Relaxed structures from a DFT study of the etch step (*N)2(*NH)Si(OH) + HF(g) → (*N)(*NH)SiF(OH) + *NH (HF breaking the Si-N back bond (to *N), with a neighbouring group of the surface as the proton's relay) on β-Si3N4(0001) with 6.0 OH and 6.0 NH per nm²

They can include metastable forms, forms that only their symmetry keeps from distorting, and reference structures, such as a clean host or a free molecule. Many lattices were held, and may come from another functional. Learned potentials proposed many of the starting structures, and made any amorphous part.

A slab (1 F, 37 H, 60 N, 9 O and 45 Si atoms), relaxed in r2SCAN+rVV10 with the first 60 atoms held:
152
Lattice="13.1581 0 0 -6.5791 11.3953 0 0 0 22.5" pbc="T T F"
H 10.907 0.976 6
H 6.859 1.361 6
H 1.971 1.461 6
H 4.328 4.775 6
H 0.28 5.159 6
H 8.55 5.26 6
H -2.251 8.573 6
H 6.859 8.958 6
H 1.971 9.058 6
H 4.546 1.866 6.36
H -0.657 2.727 6.36
H 9.269 3.005 6.359
H -2.033 5.664 6.36
H 5.922 6.525 6.36
H 2.689 6.803 6.359
H 4.546 9.463 6.36
H -0.657 10.323 6.36
H -3.89 10.602 6.359
N 8.772 0 7.197
Si 10.487 0.212 7.197
Si 7.731 1.379 7.197
Si 1.52 2.207 7.197
N -0.203 2.392 7.197
N 4.609 2.426 7.197
N 8.752 2.779 7.197
N 2.193 3.798 7.197
Si 3.908 4.011 7.197
Si 1.152 5.177 7.197
Si 8.099 6.006 7.197
N -1.97 6.225 7.197
N 6.376 6.191 7.197
N 2.173 6.577 7.197
N -4.386 7.597 7.197
Si -2.672 7.809 7.197
Si 7.731 8.975 7.197
Si 1.52 9.804 7.197
N -0.203 9.989 7.197
N 4.609 10.023 7.197
N -4.406 10.375 7.197
N 4.386 0 8.649
N 10.985 1.02 8.649
N 1.97 1.372 8.649
N 6.783 1.406 8.649
Si 5.059 1.591 8.649
Si -1.152 2.42 8.649
Si 9.251 3.586 8.649
N -2.193 3.799 8.649
N 4.406 4.818 8.649
N 0.203 5.205 8.649
N 8.549 5.171 8.649
Si -1.52 5.389 8.649
Si 5.427 6.218 8.649
Si 2.672 7.384 8.649
N 4.386 7.597 8.649
N -2.173 8.617 8.649
N 1.97 8.969 8.649
N 6.782 9.003 8.649
Si 5.059 9.188 8.649
Si -1.152 10.017 8.649
Si -3.908 11.183 8.649
Si 10.495 0.196 10.098
Si 7.744 1.385 10.096
Si 1.5 2.205 10.099
N -0.224 2.399 10.101
N 4.62 2.415 10.101
N 8.758 2.793 10.1
N 2.19 3.796 10.125
Si 3.909 3.998 10.094
Si 1.158 5.188 10.095
Si 8.09 6.011 10.098
N -1.966 6.208 10.098
N 6.359 6.185 10.102
N 2.187 6.585 10.096
N -4.386 7.602 10.109
Si -2.666 7.797 10.096
Si 7.74 8.991 10.098
Si 1.505 9.808 10.095
N -0.22 9.993 10.097
N 4.613 10.001 10.1
N -4.393 10.392 10.101
N 2.198 11.392 10.108
N 10.998 0.991 11.547
N 6.803 1.391 11.542
N 0.212 5.226 11.545
N 8.547 5.192 11.546
N -2.157 8.59 11.546
N 1.94 8.967 11.542
N 6.799 9.025 11.547
N 1.94 1.376 11.553
Si 5.092 1.583 11.558
Si -1.174 2.404 11.564
Si 9.229 3.605 11.57
N 4.387 4.812 11.553
Si -1.514 5.382 11.562
Si 5.424 6.203 11.57
Si 2.669 7.405 11.551
Si 5.081 9.184 11.566
Si -1.163 10.003 11.561
Si -3.913 11.201 11.568
N 4.387 0 11.661
N 10.956 3.796 11.663
N 4.388 7.594 11.666
N 4.581 2.465 12.935
N 8.717 2.731 12.947
Si 10.467 0.225 13.016
Si 7.731 1.349 13.014
Si 1.528 2.206 13.021
N -0.172 2.419 12.966
Si 3.868 3.994 12.97
Si 1.138 5.161 13.005
Si 8.118 6.016 13.016
N -2.009 6.24 12.974
N 6.422 6.171 12.958
N 2.174 6.528 12.954
Si -2.689 7.82 13.011
Si 7.728 8.952 13.016
Si 1.537 9.81 13.008
N -0.167 10.011 12.969
N 4.571 10.042 12.967
N -4.406 10.334 12.972
N -4.382 7.603 13.114
N 2.196 11.381 13.117
N 2.177 3.798 13.158
H -0.491 3.115 13.642
H -2.472 5.618 13.639
H 2.937 6.495 13.625
H 4.116 9.421 13.638
H -3.634 10.237 13.635
H -0.479 10.715 13.64
H 4.352 1.856 13.716
H 9.349 2.841 13.734
H 6.031 6.696 13.736
H -0.559 5.769 14.244
H 1.816 8.035 14.25
H -1.314 8.998 14.24
H 1.865 0.442 14.269
O 10.923 1.07 14.333
O 6.773 1.26 14.332
O 2.037 1.397 14.341
H 11.843 1.371 14.273
O 0.183 5.144 14.33
O 8.673 5.239 14.339
O -2.232 8.686 14.317
O 6.761 8.918 14.329
O 2.053 8.974 14.316
H 6.035 9.561 14.261
O 4.353 4.816 14.366
H 6.501 2.113 14.705
H 8.069 4.578 14.709
H 5.681 4.29 14.916
H 3.698 4.687 15.066
F 6.449 3.833 15.308

A slab (1 F, 37 H, 60 N, 9 O and 45 Si atoms), relaxed in r2SCAN+rVV10 with the first 60 atoms held:
152
Lattice="13.1581 0 0 -6.5791 11.3953 0 0 0 22.5" pbc="T T F"
H 10.907 0.976 6
H 6.859 1.361 6
H 1.971 1.461 6
H 4.328 4.775 6
H 0.28 5.159 6
H 8.55 5.26 6
H -2.251 8.573 6
H 6.859 8.958 6
H 1.971 9.058 6
H 4.546 1.866 6.36
H -0.657 2.727 6.36
H 9.269 3.005 6.359
H -2.033 5.664 6.36
H 5.922 6.525 6.36
H 2.689 6.803 6.359
H 4.546 9.463 6.36
H -0.657 10.323 6.36
H -3.89 10.602 6.359
N 8.772 0 7.197
Si 10.487 0.212 7.197
Si 7.731 1.379 7.197
Si 1.52 2.207 7.197
N -0.203 2.392 7.197
N 4.609 2.426 7.197
N 8.752 2.779 7.197
N 2.193 3.798 7.197
Si 3.908 4.011 7.197
Si 1.152 5.177 7.197
Si 8.099 6.006 7.197
N -1.97 6.225 7.197
N 6.376 6.191 7.197
N 2.173 6.577 7.197
N -4.386 7.597 7.197
Si -2.672 7.809 7.197
Si 7.731 8.975 7.197
Si 1.52 9.804 7.197
N -0.203 9.989 7.197
N 4.609 10.023 7.197
N -4.406 10.375 7.197
N 4.386 0 8.649
N 10.985 1.02 8.649
N 1.97 1.372 8.649
N 6.783 1.406 8.649
Si 5.059 1.591 8.649
Si -1.152 2.42 8.649
Si 9.251 3.586 8.649
N -2.193 3.799 8.649
N 4.406 4.818 8.649
N 0.203 5.205 8.649
N 8.549 5.171 8.649
Si -1.52 5.389 8.649
Si 5.427 6.218 8.649
Si 2.672 7.384 8.649
N 4.386 7.597 8.649
N -2.173 8.617 8.649
N 1.97 8.969 8.649
N 6.782 9.003 8.649
Si 5.059 9.188 8.649
Si -1.152 10.017 8.649
Si -3.908 11.183 8.649
Si 10.493 0.195 10.097
Si 7.744 1.383 10.099
Si 1.497 2.204 10.095
N -0.222 2.396 10.098
N 4.611 2.412 10.098
N 8.76 2.792 10.098
Si 3.913 3.998 10.099
Si 1.16 5.196 10.094
Si 8.092 6.012 10.102
N -1.957 6.212 10.099
N 6.36 6.189 10.098
N 2.183 6.591 10.099
N -4.385 7.605 10.108
Si -2.666 7.799 10.099
Si 7.737 8.989 10.1
Si 1.505 9.808 10.096
N -0.219 9.986 10.096
N 4.617 10.005 10.098
N -4.396 10.393 10.099
N 2.199 11.39 10.105
N 2.186 3.797 10.175
N 10.995 0.992 11.545
N 1.954 1.371 11.545
N 6.803 1.377 11.539
Si 5.096 1.569 11.546
N 4.37 4.826 11.545
N 8.564 5.204 11.545
N 1.932 8.971 11.549
Si -1.186 2.403 11.551
Si 9.228 3.611 11.565
N 10.961 3.799 11.648
N 0.215 5.228 11.55
Si -1.526 5.381 11.563
Si 5.421 6.22 11.562
Si 2.675 7.42 11.55
N -2.151 8.58 11.552
N 6.802 9.034 11.55
Si 5.084 9.196 11.569
Si -1.156 9.994 11.563
Si -3.898 11.182 11.565
N -2.186 11.382 11.644
N 4.385 7.609 11.651
N -0.156 2.432 12.931
N 4.554 2.442 12.901
N 8.736 2.726 12.921
N 6.423 6.207 12.925
Si 10.452 0.24 13.021
Si 7.719 1.376 13.031
Si 1.513 2.139 13.004
Si 4.027 4.027 13.023
Si 1.109 5.229 13.003
Si 8.106 6.004 13.033
N -2.004 6.229 12.988
N 2.196 6.529 12.955
Si -2.689 7.813 13.021
Si 7.729 8.943 13.024
Si 1.537 9.823 13.017
N -0.17 10.014 12.979
N 4.565 10.058 12.964
N -4.399 10.332 12.972
N 8.762 0.001 13.123
N -4.377 7.595 13.123
N 2.197 3.805 13.315
H -2.494 5.607 13.635
H 2.952 6.466 13.638
H 4.124 9.435 13.643
H -3.625 10.232 13.633
H -0.481 10.729 13.639
H -0.509 3.054 13.655
H 4.672 1.936 13.774
H 9.179 3.022 13.784
H 5.969 6.52 13.777
H -1.308 9.005 14.231
H 1.876 0.439 14.326
O 10.92 1.065 14.346
O 6.752 1.386 14.33
H 2.227 3.804 14.349
O 0.198 5.147 14.346
O 8.578 5.18 14.343
H -0.578 5.735 14.292
H 1.834 8.058 14.302
O -2.221 8.681 14.32
O 2.067 8.997 14.324
O 6.772 8.951 14.339
H 6.037 9.58 14.254
H 11.865 1.254 14.375
O 1.985 1.405 14.369
O 4.4 4.785 14.384
H 6.624 2.311 14.713
H 7.843 4.605 14.717
H 5.322 4.447 14.76
F 6.53 3.817 15.081

A slab (1 F, 37 H, 60 N, 9 O and 45 Si atoms), relaxed in r2SCAN+rVV10 with the first 60 atoms held:
152
Lattice="13.1581 0 0 -6.5791 11.3953 0 0 0 22.5" pbc="T T F"
H 10.907 0.976 6
H 6.859 1.361 6
H 1.971 1.461 6
H 4.328 4.775 6
H 0.28 5.159 6
H 8.55 5.26 6
H -2.251 8.573 6
H 6.859 8.958 6
H 1.971 9.058 6
H 4.546 1.866 6.36
H -0.657 2.727 6.36
H 9.269 3.005 6.359
H -2.033 5.664 6.36
H 5.922 6.525 6.36
H 2.689 6.803 6.359
H 4.546 9.463 6.36
H -0.657 10.323 6.36
H -3.89 10.602 6.359
N 8.772 0 7.197
Si 10.487 0.212 7.197
Si 7.731 1.379 7.197
Si 1.52 2.207 7.197
N -0.203 2.392 7.197
N 4.609 2.426 7.197
N 8.752 2.779 7.197
N 2.193 3.798 7.197
Si 3.908 4.011 7.197
Si 1.152 5.177 7.197
Si 8.099 6.006 7.197
N -1.97 6.225 7.197
N 6.376 6.191 7.197
N 2.173 6.577 7.197
N -4.386 7.597 7.197
Si -2.672 7.809 7.197
Si 7.731 8.975 7.197
Si 1.52 9.804 7.197
N -0.203 9.989 7.197
N 4.609 10.023 7.197
N -4.406 10.375 7.197
N 4.386 0 8.649
N 10.985 1.02 8.649
N 1.97 1.372 8.649
N 6.783 1.406 8.649
Si 5.059 1.591 8.649
Si -1.152 2.42 8.649
Si 9.251 3.586 8.649
N -2.193 3.799 8.649
N 4.406 4.818 8.649
N 0.203 5.205 8.649
N 8.549 5.171 8.649
Si -1.52 5.389 8.649
Si 5.427 6.218 8.649
Si 2.672 7.384 8.649
N 4.386 7.597 8.649
N -2.173 8.617 8.649
N 1.97 8.969 8.649
N 6.782 9.003 8.649
Si 5.059 9.188 8.649
Si -1.152 10.017 8.649
Si -3.908 11.183 8.649
Si 10.49 0.197 10.096
Si 7.739 1.386 10.106
Si 1.504 2.204 10.103
N -0.218 2.396 10.102
N 4.614 2.421 10.084
N 8.765 2.787 10.098
Si 3.915 3.998 10.091
Si 1.161 5.197 10.093
Si 8.087 6.005 10.1
N -1.967 6.203 10.099
N 6.357 6.193 10.099
N 2.182 6.596 10.102
N 8.773 7.594 10.113
Si -2.667 7.797 10.102
Si 7.739 8.984 10.099
Si 1.5 9.81 10.096
N -0.221 9.986 10.097
N 4.618 10.008 10.099
N -4.402 10.389 10.094
N 2.194 11.394 10.108
N 2.19 3.802 10.175
N 10.993 0.994 11.546
Si 5.08 1.583 11.54
N 4.383 4.833 11.532
N 0.208 5.22 11.543
N 8.523 5.165 11.547
N 6.803 9.007 11.548
N 4.391 -0.001 11.602
N 1.964 1.377 11.551
N 6.796 1.416 11.552
Si -1.165 2.393 11.565
Si 9.233 3.587 11.573
Si -1.53 5.376 11.562
Si 5.416 6.23 11.559
Si 2.666 7.432 11.554
N -2.16 8.582 11.554
N 1.932 8.986 11.553
Si 5.09 9.201 11.57
Si -1.17 10 11.561
Si -3.897 11.181 11.562
N 10.963 3.784 11.67
N 4.383 7.615 11.664
N 4.543 2.463 12.888
N -4.395 10.315 12.936
Si 10.452 0.227 13.012
Si 1.532 2.098 13.042
N -0.14 2.405 12.957
N 8.743 2.725 12.976
Si 3.986 4.023 12.985
Si 1.098 5.236 12.997
Si 8.108 6.005 13.015
N -2.012 6.23 12.973
N 6.401 6.201 12.968
N 2.171 6.547 12.951
Si -2.693 7.819 13.028
Si 7.749 8.957 13.018
Si 1.517 9.837 13.021
N -0.185 10.016 12.97
N 4.575 10.059 12.969
N 8.761 0.012 13.117
Si 7.685 1.368 13.056
N 8.768 7.578 13.129
N 2.19 3.823 13.303
H 9.507 2.645 13.648
H -2.506 5.613 13.622
H 2.927 6.473 13.632
H 6.1 6.91 13.639
H 4.437 1.821 13.706
H -0.482 3.05 13.667
H 4.144 9.435 13.651
H -3.793 10.476 13.744
H -0.588 10.638 13.674
O 10.896 1.092 14.327
H 2.201 3.805 14.336
H 8.408 4.227 14.26
O 4.317 4.867 14.34
O 0.186 5.149 14.34
O 8.626 5.173 14.319
H -0.589 5.74 14.289
H 1.806 8.079 14.313
O 6.769 8.892 14.323
O 2.051 9.015 14.33
H 6.098 9.591 14.32
H 11.845 1.27 14.373
O 1.977 1.413 14.413
O 6.798 1.426 14.391
H 5.247 5.132 14.402
O -2.252 8.616 14.369
H -1.358 8.98 14.358
H 2.905 1.05 14.604
H 5.887 1.093 14.59
F 4.351 0.571 14.669

A slab (1 F, 37 H, 60 N, 9 O and 45 Si atoms), relaxed in r2SCAN+rVV10 with the first 60 atoms held:
152
Lattice="13.1581 0 0 -6.5791 11.3953 0 0 0 22.5" pbc="T T F"
H 10.907 0.976 6
H 6.859 1.361 6
H 1.971 1.461 6
H 4.328 4.775 6
H 0.28 5.159 6
H 8.55 5.26 6
H -2.251 8.573 6
H 6.859 8.958 6
H 1.971 9.058 6
H 4.546 1.866 6.36
H -0.657 2.727 6.36
H 9.269 3.005 6.359
H -2.033 5.664 6.36
H 5.922 6.525 6.36
H 2.689 6.803 6.359
H 4.546 9.463 6.36
H -0.657 10.323 6.36
H -3.89 10.602 6.359
N 8.772 0 7.197
Si 10.487 0.212 7.197
Si 7.731 1.379 7.197
Si 1.52 2.207 7.197
N -0.203 2.392 7.197
N 4.609 2.426 7.197
N 8.752 2.779 7.197
N 2.193 3.798 7.197
Si 3.908 4.011 7.197
Si 1.152 5.177 7.197
Si 8.099 6.006 7.197
N -1.97 6.225 7.197
N 6.376 6.191 7.197
N 2.173 6.577 7.197
N -4.386 7.597 7.197
Si -2.672 7.809 7.197
Si 7.731 8.975 7.197
Si 1.52 9.804 7.197
N -0.203 9.989 7.197
N 4.609 10.023 7.197
N -4.406 10.375 7.197
N 4.386 0 8.649
N 10.985 1.02 8.649
N 1.97 1.372 8.649
N 6.783 1.406 8.649
Si 5.059 1.591 8.649
Si -1.152 2.42 8.649
Si 9.251 3.586 8.649
N -2.193 3.799 8.649
N 4.406 4.818 8.649
N 0.203 5.205 8.649
N 8.549 5.171 8.649
Si -1.52 5.389 8.649
Si 5.427 6.218 8.649
Si 2.672 7.384 8.649
N 4.386 7.597 8.649
N -2.173 8.617 8.649
N 1.97 8.969 8.649
N 6.782 9.003 8.649
Si 5.059 9.188 8.649
Si -1.152 10.017 8.649
Si -3.908 11.183 8.649
N 8.777 0.013 10.109
Si 10.498 0.208 10.102
Si 7.742 1.397 10.093
Si 1.484 2.18 10.149
N -0.231 2.408 10.097
N 4.6 2.409 10.093
N 8.765 2.796 10.098
Si 3.906 3.999 10.109
Si 1.16 5.183 10.112
Si 8.083 6.003 10.096
N -1.962 6.209 10.098
N 6.36 6.199 10.093
N 2.194 6.583 10.095
N 8.775 7.587 10.125
Si -2.663 7.794 10.096
Si 7.742 8.971 10.088
Si 1.51 9.823 10.085
N -0.214 9.999 10.091
N 4.62 10.015 10.097
N -4.354 10.335 10.07
N 2.187 3.774 10.187
N 6.797 1.446 11.538
Si 5.079 1.593 11.549
N 8.512 5.173 11.546
Si 2.665 7.436 11.541
N -2.147 8.586 11.546
N 1.946 8.999 11.531
N 6.807 9.04 11.544
Si -3.872 11.121 11.531
N 4.403 0 11.634
N 11.004 1.007 11.556
N 1.818 1.209 11.582
Si -1.181 2.446 11.553
Si 9.237 3.611 11.56
N 10.95 3.822 11.649
N 4.415 4.812 11.555
N 0.23 5.264 11.565
Si -1.493 5.397 11.565
Si 5.416 6.223 11.553
N 4.389 7.612 11.643
Si 5.08 9.198 11.561
Si -1.151 9.999 11.554
N 4.55 2.444 12.94
N -0.116 2.58 12.879
N 6.429 6.253 12.94
N -4.319 10.262 12.939
Si 10.46 0.23 13.02
Si 7.721 1.373 13.008
N 8.755 2.744 12.97
Si 1.149 5.242 13.047
Si 8.12 6.013 13.012
N -2.011 6.24 12.973
N 2.156 6.634 12.961
Si -2.673 7.819 13.019
Si 7.754 8.932 12.997
Si 1.532 9.832 13.001
N -0.171 10.02 12.965
N 4.533 10.028 12.971
N 8.758 0.017 13.11
Si 1.084 1.417 13.131
Si 3.967 4.056 13.051
N -4.368 7.582 13.152
N 2.29 4.017 13.367
H 3.995 1.833 13.535
H 9.529 2.647 13.629
H -2.489 5.616 13.626
H 2.943 6.507 13.598
H 6.092 6.91 13.643
H 4 9.407 13.583
H -3.583 10.223 13.642
H -0.473 10.742 13.623
H -0.528 3.029 13.69
O 0.184 0.316 13.967
H 5.944 9.477 14.097
H 5.964 1.936 14.179
H 8.439 4.218 14.221
H 1.881 8.066 14.222
H -1.288 8.992 14.24
O 10.854 1.111 14.334
O 6.722 1.333 14.297
F 2.241 1.569 14.253
H 2.115 3.608 14.279
H 5.513 5.073 14.261
O 8.611 5.171 14.32
H -0.589 5.813 14.253
O -2.203 8.675 14.326
O 2.06 9.02 14.314
O 6.751 8.953 14.291
O 4.581 4.827 14.356
O 0.175 5.221 14.356
H -5.908 11.025 14.437
H 11.801 0.995 14.536

A slab (1 F, 37 H, 60 N, 9 O and 45 Si atoms), relaxed in r2SCAN+rVV10 with the first 60 atoms held:
152
Lattice="13.1581 0 0 -6.5791 11.3953 0 0 0 22.5" pbc="T T F"
H 10.907 0.976 6
H 6.859 1.361 6
H 1.971 1.461 6
H 4.328 4.775 6
H 0.28 5.159 6
H 8.55 5.26 6
H -2.251 8.573 6
H 6.859 8.958 6
H 1.971 9.058 6
H 4.546 1.866 6.36
H -0.657 2.727 6.36
H 9.269 3.005 6.359
H -2.033 5.664 6.36
H 5.922 6.525 6.36
H 2.689 6.803 6.359
H 4.546 9.463 6.36
H -0.657 10.323 6.36
H -3.89 10.602 6.359
N 8.772 0 7.197
Si 10.487 0.212 7.197
Si 7.731 1.379 7.197
Si 1.52 2.207 7.197
N -0.203 2.392 7.197
N 4.609 2.426 7.197
N 8.752 2.779 7.197
N 2.193 3.798 7.197
Si 3.908 4.011 7.197
Si 1.152 5.177 7.197
Si 8.099 6.006 7.197
N -1.97 6.225 7.197
N 6.376 6.191 7.197
N 2.173 6.577 7.197
N -4.386 7.597 7.197
Si -2.672 7.809 7.197
Si 7.731 8.975 7.197
Si 1.52 9.804 7.197
N -0.203 9.989 7.197
N 4.609 10.023 7.197
N -4.406 10.375 7.197
N 4.386 0 8.649
N 10.985 1.02 8.649
N 1.97 1.372 8.649
N 6.783 1.406 8.649
Si 5.059 1.591 8.649
Si -1.152 2.42 8.649
Si 9.251 3.586 8.649
N -2.193 3.799 8.649
N 4.406 4.818 8.649
N 0.203 5.205 8.649
N 8.549 5.171 8.649
Si -1.52 5.389 8.649
Si 5.427 6.218 8.649
Si 2.672 7.384 8.649
N 4.386 7.597 8.649
N -2.173 8.617 8.649
N 1.97 8.969 8.649
N 6.782 9.003 8.649
Si 5.059 9.188 8.649
Si -1.152 10.017 8.649
Si -3.908 11.183 8.649
Si 10.493 0.2 10.096
Si 7.741 1.386 10.099
Si 1.503 2.207 10.1
N -0.222 2.402 10.099
N 4.617 2.411 10.098
N 8.762 2.792 10.103
N 2.193 3.798 10.122
Si 3.912 3.995 10.093
Si 1.159 5.189 10.099
Si 8.086 6.007 10.099
N -1.968 6.204 10.1
N 6.36 6.199 10.098
N 2.186 6.588 10.099
N -4.386 7.596 10.118
Si -2.665 7.794 10.097
Si 7.742 8.989 10.096
Si 1.504 9.807 10.096
N -0.221 9.99 10.098
N 4.616 10.008 10.098
N -4.394 10.39 10.1
N 2.196 11.393 10.109
N 10.998 0.997 11.544
N 6.802 1.408 11.547
N 4.408 4.808 11.541
N -2.163 8.588 11.549
N 1.941 8.972 11.545
N 6.799 9.023 11.546
N 1.941 1.377 11.551
Si 5.084 1.582 11.56
Si -1.164 2.407 11.565
Si 9.232 3.599 11.574
N 0.217 5.227 11.551
N 8.51 5.172 11.555
Si -1.507 5.382 11.566
Si 5.41 6.216 11.551
Si 2.663 7.406 11.56
Si 5.079 9.192 11.562
Si -1.164 9.999 11.563
Si -3.911 11.205 11.565
N 10.956 3.796 11.67
N 4.383 7.605 11.66
N -2.191 11.391 11.654
N 4.561 2.454 12.927
Si 10.467 0.226 13.008
Si 7.715 1.351 13.027
Si 1.547 2.216 13.024
N -0.159 2.425 12.965
N 8.728 2.738 12.985
Si 3.887 4.006 12.986
Si 1.148 5.161 13.019
Si 8.107 6.016 13.02
N -2.019 6.241 12.97
N 6.391 6.226 12.981
N 2.179 6.532 12.965
Si -2.695 7.818 13.013
Si 7.732 8.963 13.012
Si 1.536 9.817 13.01
N -0.169 10.01 12.971
N 4.575 10.048 12.97
N -4.401 10.333 12.969
N 8.763 7.596 13.134
N 2.197 11.392 13.109
N 2.196 3.807 13.159
H -0.47 3.128 13.637
H -2.483 5.62 13.635
H 6.129 7 13.598
H 4.104 9.427 13.63
H -3.635 10.248 13.639
H -0.475 10.721 13.639
H 4.337 1.857 13.718
H 9.493 2.653 13.656
H 2.93 6.477 13.65
H 5.307 5.306 14.01
H -0.562 5.764 14.249
H -1.327 9.001 14.249
H 6.018 9.553 14.239
H 1.859 0.451 14.286
O 10.913 1.099 14.313
O 6.759 1.214 14.329
O 2.054 1.4 14.338
H 11.834 1.401 14.256
H 8.402 4.263 14.313
O 4.466 4.85 14.292
O 0.171 5.129 14.324
O 8.627 5.206 14.335
H 1.84 8.055 14.28
O -2.245 8.688 14.318
O 6.743 8.908 14.31
O 2.07 8.996 14.317
H 6.365 1.986 14.779
H 5.153 3.855 15.304
F 5.709 3.212 15.763

A slab (1 F, 37 H, 60 N, 9 O and 45 Si atoms), relaxed in r2SCAN+rVV10 with the first 60 atoms held:
152
Lattice="13.1581 0 0 -6.5791 11.3953 0 0 0 22.5" pbc="T T F"
H 10.907 0.976 6
H 6.859 1.361 6
H 1.971 1.461 6
H 4.328 4.775 6
H 0.28 5.159 6
H 8.55 5.26 6
H -2.251 8.573 6
H 6.859 8.958 6
H 1.971 9.058 6
H 4.546 1.866 6.36
H -0.657 2.727 6.36
H 9.269 3.005 6.359
H -2.033 5.664 6.36
H 5.922 6.525 6.36
H 2.689 6.803 6.359
H 4.546 9.463 6.36
H -0.657 10.323 6.36
H -3.89 10.602 6.359
N 8.772 0 7.197
Si 10.487 0.212 7.197
Si 7.731 1.379 7.197
Si 1.52 2.207 7.197
N -0.203 2.392 7.197
N 4.609 2.426 7.197
N 8.752 2.779 7.197
N 2.193 3.798 7.197
Si 3.908 4.011 7.197
Si 1.152 5.177 7.197
Si 8.099 6.006 7.197
N -1.97 6.225 7.197
N 6.376 6.191 7.197
N 2.173 6.577 7.197
N -4.386 7.597 7.197
Si -2.672 7.809 7.197
Si 7.731 8.975 7.197
Si 1.52 9.804 7.197
N -0.203 9.989 7.197
N 4.609 10.023 7.197
N -4.406 10.375 7.197
N 4.386 0 8.649
N 10.985 1.02 8.649
N 1.97 1.372 8.649
N 6.783 1.406 8.649
Si 5.059 1.591 8.649
Si -1.152 2.42 8.649
Si 9.251 3.586 8.649
N -2.193 3.799 8.649
N 4.406 4.818 8.649
N 0.203 5.205 8.649
N 8.549 5.171 8.649
Si -1.52 5.389 8.649
Si 5.427 6.218 8.649
Si 2.672 7.384 8.649
N 4.386 7.597 8.649
N -2.173 8.617 8.649
N 1.97 8.969 8.649
N 6.782 9.003 8.649
Si 5.059 9.188 8.649
Si -1.152 10.017 8.649
Si -3.908 11.183 8.649
N 8.773 0.002 10.114
Si 10.493 0.199 10.097
Si 7.743 1.394 10.096
Si 1.506 2.207 10.097
N -0.218 2.394 10.097
N 4.617 2.408 10.1
N 8.768 2.793 10.101
N 2.198 3.796 10.119
Si 3.917 3.995 10.094
Si 1.16 5.182 10.1
Si 8.084 6.005 10.102
N -1.963 6.211 10.1
N 6.357 6.197 10.1
N 2.182 6.587 10.098
N 8.769 7.594 10.114
Si -2.67 7.798 10.096
Si 7.739 8.986 10.097
Si 1.504 9.81 10.096
N -0.221 9.992 10.1
N 4.612 10.005 10.098
N -4.397 10.39 10.098
N 11 0.992 11.547
N 1.947 1.375 11.547
N 6.804 1.426 11.547
N 4.427 4.792 11.548
N -2.195 8.612 11.54
N 1.948 8.979 11.546
N 6.795 9.024 11.546
Si 5.086 1.579 11.558
Si -1.164 2.406 11.559
Si 9.249 3.608 11.568
N 0.22 5.192 11.554
N 8.514 5.171 11.555
Si -1.503 5.391 11.567
Si 5.418 6.212 11.563
Si 2.659 7.407 11.557
Si 5.076 9.185 11.561
Si -1.17 9.996 11.562
Si -3.913 11.197 11.563
N -2.189 3.797 11.655
N 4.381 7.597 11.662
N -2.192 11.394 11.661
N -1.993 6.28 12.929
N 2.159 6.532 12.948
Si 10.47 0.222 13.013
Si 7.736 1.357 13.014
Si 1.541 2.214 13.011
N -0.162 2.416 12.965
N 4.574 2.435 12.965
N 8.763 2.729 12.968
Si 3.897 4.003 12.99
Si 1.15 5.155 13.009
Si 8.124 6.01 13.032
N 6.403 6.217 12.982
Si -2.696 7.817 13.01
Si 7.726 8.958 13.014
Si 1.534 9.812 13.014
N -0.168 10.005 12.966
N 4.568 10.041 12.968
N -4.409 10.337 12.973
N 2.209 3.796 13.143
N 8.761 7.6 13.137
N 2.195 11.392 13.136
H 4.102 1.814 13.625
H 9.527 2.652 13.641
H -0.477 3.125 13.629
H 6.128 6.975 13.612
H 4.102 9.42 13.632
H -3.632 10.229 13.629
H -0.48 10.707 13.639
H 2.863 6.556 13.679
H -1.933 5.768 13.802
H 1.882 0.439 14.246
H 11.85 1.392 14.242
H 6.026 1.955 14.243
H 5.287 5.249 14.179
H 6.011 9.558 14.236
O 10.929 1.089 14.317
O 6.752 1.314 14.316
O 2.067 1.392 14.32
H 8.42 4.232 14.271
O 4.4 4.848 14.321
O 0.138 5.106 14.302
O -2.257 8.691 14.319
O 6.737 8.915 14.313
H -1.326 8.962 14.278
O 2.069 9.011 14.335
O 8.593 5.183 14.35
H 1.777 8.092 14.397
H 0.634 5.1 15.134
H 3.315 5.31 15.378
F 2.53 5.673 15.8
